Relaxed structures from a DFT study of these cases, among others:
- a bilayer of WSSe (Se-W-S from the bottom) on MoSSe (Se-Mo-S from the bottom) in AbA BcB stacking; sites lettered from the bottom, anions in capitals, strained to a common lattice
- a bilayer of WSSe (Se-W-S from the bottom) on MoSSe (Se-Mo-S from the bottom) in AbA CaC stacking; sites lettered from the bottom, anions in capitals, strained to a common lattice
- a bilayer of WSSe (Se-W-S from the bottom) on MoSSe (Se-Mo-S from the bottom) midway between AbA BcB and AbA CaC stacking; sites lettered from the bottom, anions in capitals, strained to a common lattice
- a bilayer of WSSe (Se-W-S from the bottom) on MoSSe (Se-Mo-S from the bottom) in AbA AbA stacking; sites lettered from the bottom, anions in capitals, strained to a common lattice
- a bilayer of WSSe (Se-W-S from the bottom) on MoSSe (Se-Mo-S from the bottom) sliding from AbA BcB to AbA CaC stacking; sites lettered from the bottom, anions in capitals, strained to a common lattice
- a bilayer of WSSe (Se-W-S from the bottom) on MoSSe (Se-Mo-S from the bottom) with its upper layer shifted 1/6 of the cell's long diagonal from AbA AbA stacking; sites lettered from the bottom, anions in capitals, strained to a common lattice
- a bilayer of WSSe (Se-W-S from the bottom) on MoSSe (Se-Mo-S from the bottom) with its upper layer shifted 5/12 of the cell's long diagonal from AbA AbA stacking; sites lettered from the bottom, anions in capitals, strained to a common lattice
- a bilayer of WSSe (Se-W-S from the bottom) on MoSSe (Se-Mo-S from the bottom) with its upper layer shifted 7/12 of the cell's long diagonal from AbA AbA stacking; sites lettered from the bottom, anions in capitals, strained to a common lattice

They can include metastable forms, forms that only their symmetry keeps from distorting, and reference structures, such as a clean host or a free molecule. Many lattices were held, and may come from another functional.

A free-standing sheet (1 S, 1 Se and 1 W atoms), relaxed in r2SCAN+rVV10:
3
Lattice="2.8227 -1.6183 0 2.8227 1.6183 0 0 0 18" pbc="T T F"
S 0.001 0 7.388
W 1.88 0 8.916
Se 0.001 0 10.612

A free-standing sheet (1 S, 1 Se and 1 W atoms), relaxed in r2SCAN+rVV10:
3
Lattice="2.8026 -1.6181 0 2.8026 1.6181 0 0 0 18" pbc="T T F"
S 0 0 7.384
W 1.868 0 8.916
Se 0 0 10.616

A free-standing sheet (1 Mo, 2 S, 2 Se and 1 W atoms), relaxed in r2SCAN+rVV10:
6
Lattice="2.8026 -1.6181 0 2.8026 1.6181 0 0 0 24" pbc="T T F"
Se 0 0 6.882
Mo 1.868 0 8.576
S 0 0 10.102
Se 0 0 13.885
W 1.868 0 15.586
S 0 0 17.118

A free-standing sheet (1 Mo, 2 S, 2 Se and 1 W atoms), relaxed in r2SCAN+rVV10 with the layers' lateral shift held:
6
Lattice="2.8026 -1.6181 0 2.8026 1.6181 0 0 0 24" pbc="T T F"
Se 0.003 0 7.006
Mo 1.869 0 8.7
S 5.602 0 10.225
Se 0.937 0 13.761
W 2.802 0 15.463
S 0.932 0 16.995

A free-standing sheet (1 Mo, 2 S, 2 Se and 1 W atoms), relaxed in r2SCAN+rVV10:
6
Lattice="2.8026 -1.6181 0 2.8026 1.6181 0 0 0 24" pbc="T T F"
Se 0 0 7.167
Mo 1.868 0 8.861
S 0 0 10.387
Se 1.868 0 13.6
W 3.737 0 15.301
S 1.868 0 16.833

A free-standing sheet (1 Mo, 2 S, 2 Se and 1 W atoms), relaxed in r2SCAN+rVV10 with the layers' lateral shift held:
6
Lattice="2.8026 -1.6181 0 2.8026 1.6181 0 0 0 24" pbc="T T F"
Se 5.604 0 7.141
Mo 1.868 0 8.835
S 0.001 0 10.361
Se 2.334 0 13.626
W 4.204 0 15.327
S 2.336 0 16.859

A free-standing sheet (1 Mo, 2 S, 2 Se and 1 W atoms), relaxed in r2SCAN+rVV10 with the layers' lateral shift held:
6
Lattice="2.8026 -1.6181 0 2.8026 1.6181 0 0 0 24" pbc="T T F"
Se 0 0 7.126
Mo 1.868 0 8.82
S 0 0 10.346
Se 2.803 0 13.64
W 4.671 0 15.342
S 2.802 0 16.874

A free-standing sheet (1 Mo, 2 S, 2 Se and 1 W atoms), relaxed in r2SCAN+rVV10 with the layers' lateral shift held:
6
Lattice="2.8026 -1.6181 0 2.8026 1.6181 0 0 0 24" pbc="T T F"
Se 0.001 0 7.155
Mo 1.869 0 8.85
S 5.604 0 10.375
Se 3.271 0 13.611
W 5.138 0 15.313
S 3.268 0 16.845

A free-standing sheet (1 Mo, 2 S, 2 Se and 1 W atoms), relaxed in r2SCAN+rVV10:
6
Lattice="2.8026 -1.6181 0 2.8026 1.6181 0 0 0 24" pbc="T T F"
Se 0 0 7.192
Mo 1.868 0 8.886
S 0 0 10.412
Se 3.737 0 13.575
W 0 0 15.276
S 3.737 0 16.808

A free-standing sheet (1 Mo, 2 S, 2 Se and 1 W atoms), relaxed in r2SCAN+rVV10 with the layers' lateral shift held:
6
Lattice="2.8026 -1.6181 0 2.8026 1.6181 0 0 0 24" pbc="T T F"
Se 5.603 0 7.009
Mo 1.868 0 8.703
S 0.003 0 10.228
Se 4.668 0 13.758
W 0.935 0 15.459
S 4.673 0 16.991

A free-standing sheet (1 S, 1 Se and 1 W atoms), relaxed in rev-vdW-DF2:
3
Lattice="2.82 -1.6168 0 2.82 1.6168 0 0 0 18" pbc="T T F"
S 0.001 0 7.372
W 1.878 0 8.913
Se 0.001 0 10.628

A free-standing sheet (1 Mo, 1 S and 1 Se atoms), relaxed in rev-vdW-DF2:
3
Lattice="2.7979 -1.6154 0 2.7979 1.6154 0 0 0 18" pbc="T T F"
S 0 0 7.376
Mo 1.865 0 8.912
Se 0 0 10.624

A free-standing sheet (1 S, 1 Se and 1 W atoms), relaxed in rev-vdW-DF2:
3
Lattice="2.7979 -1.6154 0 2.7979 1.6154 0 0 0 18" pbc="T T F"
S 0 0 7.367
W 1.865 0 8.913
Se 0 0 10.633

A free-standing sheet (1 Mo, 2 S, 2 Se and 1 W atoms), relaxed in rev-vdW-DF2:
6
Lattice="2.7979 -1.6154 0 2.7979 1.6154 0 0 0 24" pbc="T T F"
Se 0 0 6.891
Mo 1.865 0 8.603
S 0 0 10.14
Se 0 0 13.841
W 1.865 0 15.563
S 0 0 17.109

A free-standing sheet (1 Mo, 2 S, 2 Se and 1 W atoms), relaxed in rev-vdW-DF2 with the layers' lateral shift held:
6
Lattice="2.7979 -1.6154 0 2.7979 1.6154 0 0 0 24" pbc="T T F"
Se 0.003 0 7.01
Mo 1.866 0 8.721
S 5.593 0 10.259
Se 0.935 0 13.722
W 2.798 0 15.444
S 0.93 0 16.99

A free-standing sheet (1 Mo, 2 S, 2 Se and 1 W atoms), relaxed in rev-vdW-DF2:
6
Lattice="2.7979 -1.6154 0 2.7979 1.6154 0 0 0 24" pbc="T T F"
Se 0 0 7.18
Mo 1.865 0 8.891
S 0 0 10.429
Se 1.865 0 13.552
W 3.731 0 15.274
S 1.865 0 16.82

A free-standing sheet (1 Mo, 2 S, 2 Se and 1 W atoms), relaxed in rev-vdW-DF2 with the layers' lateral shift held:
6
Lattice="2.7979 -1.6154 0 2.7979 1.6154 0 0 0 24" pbc="T T F"
Se 5.594 0 7.152
Mo 1.865 0 8.863
S 0.002 0 10.401
Se 2.331 0 13.58
W 4.197 0 15.302
S 2.332 0 16.848

A free-standing sheet (1 Mo, 2 S, 2 Se and 1 W atoms), relaxed in rev-vdW-DF2 with the layers' lateral shift held:
6
Lattice="2.7979 -1.6154 0 2.7979 1.6154 0 0 0 24" pbc="T T F"
Se 0 0 7.136
Mo 1.865 0 8.848
S 0 0 10.385
Se 2.798 0 13.595
W 4.663 0 15.318
S 2.797 0 16.864

A free-standing sheet (1 Mo, 2 S, 2 Se and 1 W atoms), relaxed in rev-vdW-DF2 with the layers' lateral shift held:
6
Lattice="2.7979 -1.6154 0 2.7979 1.6154 0 0 0 24" pbc="T T F"
Se 0.001 0 7.171
Mo 1.865 0 8.883
S 5.594 0 10.42
Se 3.266 0 13.561
W 5.129 0 15.283
S 3.263 0 16.829

A free-standing sheet (1 Mo, 2 S, 2 Se and 1 W atoms), relaxed in rev-vdW-DF2:
6
Lattice="2.7979 -1.6154 0 2.7979 1.6154 0 0 0 24" pbc="T T F"
Se 0 0 7.208
Mo 1.865 0 8.92
S 0 0 10.457
Se 3.731 0 13.523
W 0 0 15.246
S 3.731 0 16.792

A free-standing sheet (1 Mo, 2 S, 2 Se and 1 W atoms), relaxed in rev-vdW-DF2 with the layers' lateral shift held:
6
Lattice="2.7979 -1.6154 0 2.7979 1.6154 0 0 0 24" pbc="T T F"
Se 5.593 0 7.015
Mo 1.865 0 8.726
S 0.003 0 10.263
Se 4.66 0 13.717
W 0.933 0 15.44
S 4.666 0 16.986

A free-standing sheet (1 S, 1 Se and 1 W atoms), relaxed in optB86b-vdW with the lattice free:
3
Lattice="2.7986 -1.6158 0 2.7986 1.6158 0 0 0 18" pbc="T T F"
S 0 0 7.368
W 1.866 0 8.914
Se 0 0 10.634

A free-standing sheet (1 S, 1 Se and 1 W atoms), relaxed in optB86b-vdW:
3
Lattice="2.8182 -1.6158 0 2.8182 1.6158 0 0 0 18" pbc="T T F"
S 0.001 0 7.371
W 1.877 0 8.913
Se 0.001 0 10.629

A free-standing sheet (1 Mo, 1 S and 1 Se atoms), relaxed in optB86b-vdW:
3
Lattice="2.796 -1.6143 0 2.796 1.6143 0 0 0 18" pbc="T T F"
S 0 0 7.376
Mo 1.864 0 8.912
Se 0 0 10.624

A free-standing sheet (1 S, 1 Se and 1 W atoms), relaxed in optB86b-vdW:
3
Lattice="2.796 -1.6143 0 2.796 1.6143 0 0 0 18" pbc="T T F"
S 0 0 7.366
W 1.864 0 8.913
Se 0 0 10.634

A free-standing sheet (1 Mo, 2 S, 2 Se and 1 W atoms), relaxed in optB86b-vdW:
6
Lattice="2.796 -1.6143 0 2.796 1.6143 0 0 0 24" pbc="T T F"
Se 0 0 6.886
Mo 1.864 0 8.598
S 0 0 10.136
Se 0 0 13.844
W 1.864 0 15.567
S 0 0 17.114

A free-standing sheet (1 Mo, 2 S, 2 Se and 1 W atoms), relaxed in optB86b-vdW with the layers' lateral shift held:
6
Lattice="2.796 -1.6143 0 2.796 1.6143 0 0 0 24" pbc="T T F"
Se 0.003 0 7.003
Mo 1.864 0 8.715
S 5.589 0 10.253
Se 0.935 0 13.727
W 2.796 0 15.451
S 0.93 0 16.997

A free-standing sheet (1 Mo, 2 S, 2 Se and 1 W atoms), relaxed in optB86b-vdW:
6
Lattice="2.796 -1.6143 0 2.796 1.6143 0 0 0 24" pbc="T T F"
Se 0 0 7.171
Mo 1.864 0 8.883
S 0 0 10.421
Se 1.864 0 13.56
W 3.728 0 15.282
S 1.864 0 16.829

A free-standing sheet (1 Mo, 2 S, 2 Se and 1 W atoms), relaxed in optB86b-vdW with the layers' lateral shift held:
6
Lattice="2.796 -1.6143 0 2.796 1.6143 0 0 0 24" pbc="T T F"
Se 5.591 0 7.144
Mo 1.864 0 8.856
S 0.001 0 10.394
Se 2.329 0 13.587
W 4.194 0 15.309
S 2.331 0 16.856

A free-standing sheet (1 Mo, 2 S, 2 Se and 1 W atoms), relaxed in optB86b-vdW with the layers' lateral shift held:
6
Lattice="2.796 -1.6143 0 2.796 1.6143 0 0 0 24" pbc="T T F"
Se 0 0 7.127
Mo 1.864 0 8.839
S 0 0 10.377
Se 2.796 0 13.603
W 4.66 0 15.326
S 2.795 0 16.873

A free-standing sheet (1 Mo, 2 S, 2 Se and 1 W atoms), relaxed in optB86b-vdW with the layers' lateral shift held:
6
Lattice="2.796 -1.6143 0 2.796 1.6143 0 0 0 24" pbc="T T F"
Se 0.001 0 7.162
Mo 1.864 0 8.874
S 5.591 0 10.411
Se 3.264 0 13.569
W 5.126 0 15.292
S 3.26 0 16.838

A free-standing sheet (1 Mo, 2 S, 2 Se and 1 W atoms), relaxed in optB86b-vdW:
6
Lattice="2.796 -1.6143 0 2.796 1.6143 0 0 0 24" pbc="T T F"
Se 0 0 7.199
Mo 1.864 0 8.911
S 0 0 10.449
Se 3.728 0 13.531
W 0 0 15.254
S 3.728 0 16.801

A free-standing sheet (1 Mo, 2 S, 2 Se and 1 W atoms), relaxed in optB86b-vdW with the layers' lateral shift held:
6
Lattice="2.796 -1.6143 0 2.796 1.6143 0 0 0 24" pbc="T T F"
Se 5.589 0 7.008
Mo 1.864 0 8.72
S 0.003 0 10.257
Se 4.657 0 13.722
W 0.932 0 15.446
S 4.663 0 16.993

A free-standing sheet (1 S, 1 Se and 1 W atoms), relaxed in LDA:
3
Lattice="2.7827 -1.5954 0 2.7827 1.5954 0 0 0 18" pbc="T T F"
S 0.001 0 7.387
W 1.854 0 8.913
Se 0.001 0 10.613

A free-standing sheet (1 S, 1 Se and 1 W atoms), relaxed in LDA:
3
Lattice="2.7595 -1.5932 0 2.7595 1.5932 0 0 0 18" pbc="T T F"
S 0 0 7.381
W 1.84 0 8.913
Se 0 0 10.619

A free-standing sheet (1 Mo, 2 S, 2 Se and 1 W atoms), relaxed in LDA:
6
Lattice="2.7595 -1.5932 0 2.7595 1.5932 0 0 0 24" pbc="T T F"
Se 0 0 6.913
Mo 1.84 0 8.608
S 0 0 10.13
Se 0 0 13.847
W 1.84 0 15.554
S 0 0 17.087

A free-standing sheet (1 Mo, 2 S, 2 Se and 1 W atoms), relaxed in LDA with the layers' lateral shift held:
6
Lattice="2.7595 -1.5932 0 2.7595 1.5932 0 0 0 24" pbc="T T F"
Se 0.002 0 7.053
Mo 1.84 0 8.747
S 5.516 0 10.269
Se 0.922 0 13.707
W 2.759 0 15.415
S 0.918 0 16.948

A free-standing sheet (1 Mo, 2 S, 2 Se and 1 W atoms), relaxed in LDA:
6
Lattice="2.7595 -1.5932 0 2.7595 1.5932 0 0 0 24" pbc="T T F"
Se 0 0 7.263
Mo 1.84 0 8.957
S 0 0 10.48
Se 1.84 0 13.497
W 3.679 0 15.205
S 1.84 0 16.737

A free-standing sheet (1 Mo, 2 S, 2 Se and 1 W atoms), relaxed in LDA with the layers' lateral shift held:
6
Lattice="2.7595 -1.5932 0 2.7595 1.5932 0 0 0 24" pbc="T T F"
Se 5.517 0 7.229
Mo 1.84 0 8.924
S 0.002 0 10.447
Se 2.299 0 13.531
W 4.139 0 15.238
S 2.3 0 16.771

A free-standing sheet (1 Mo, 2 S, 2 Se and 1 W atoms), relaxed in LDA with the layers' lateral shift held:
6
Lattice="2.7595 -1.5932 0 2.7595 1.5932 0 0 0 24" pbc="T T F"
Se 0 0 7.21
Mo 1.84 0 8.905
S 0 0 10.427
Se 2.76 0 13.55
W 4.599 0 15.257
S 2.759 0 16.79

A free-standing sheet (1 Mo, 2 S, 2 Se and 1 W atoms), relaxed in LDA with the layers' lateral shift held:
6
Lattice="2.7595 -1.5932 0 2.7595 1.5932 0 0 0 24" pbc="T T F"
Se 0.001 0 7.254
Mo 1.84 0 8.949
S 5.518 0 10.472
Se 3.221 0 13.505
W 5.059 0 15.213
S 3.217 0 16.745

A free-standing sheet (1 Mo, 2 S, 2 Se and 1 W atoms), relaxed in LDA:
6
Lattice="2.7595 -1.5932 0 2.7595 1.5932 0 0 0 24" pbc="T T F"
Se 0 0 7.301
Mo 1.84 0 8.997
S 0 0 10.519
Se 3.679 0 13.457
W 0 0 15.166
S 3.679 0 16.698

A free-standing sheet (1 Mo, 2 S, 2 Se and 1 W atoms), relaxed in LDA with the layers' lateral shift held:
6
Lattice="2.7595 -1.5932 0 2.7595 1.5932 0 0 0 24" pbc="T T F"
Se 5.517 0 7.059
Mo 1.84 0 8.753
S 0.002 0 10.275
Se 4.597 0 13.701
W 0.92 0 15.409
S 4.601 0 16.941

A free-standing sheet (1 Mo, 2 S, 2 Se and 1 W atoms), relaxed in r2SCAN+rVV10 with the layers' lateral shift held:
6
Lattice="2.8026 -1.6181 0 2.8026 1.6181 0 0 0 24" pbc="T T F"
Se 2.802 1.615 7.075
Mo 1.868 0 8.769
S 2.803 -1.615 10.294
Se 2.803 0.401 13.692
W 4.671 0.405 15.393
S 2.802 0.407 16.925
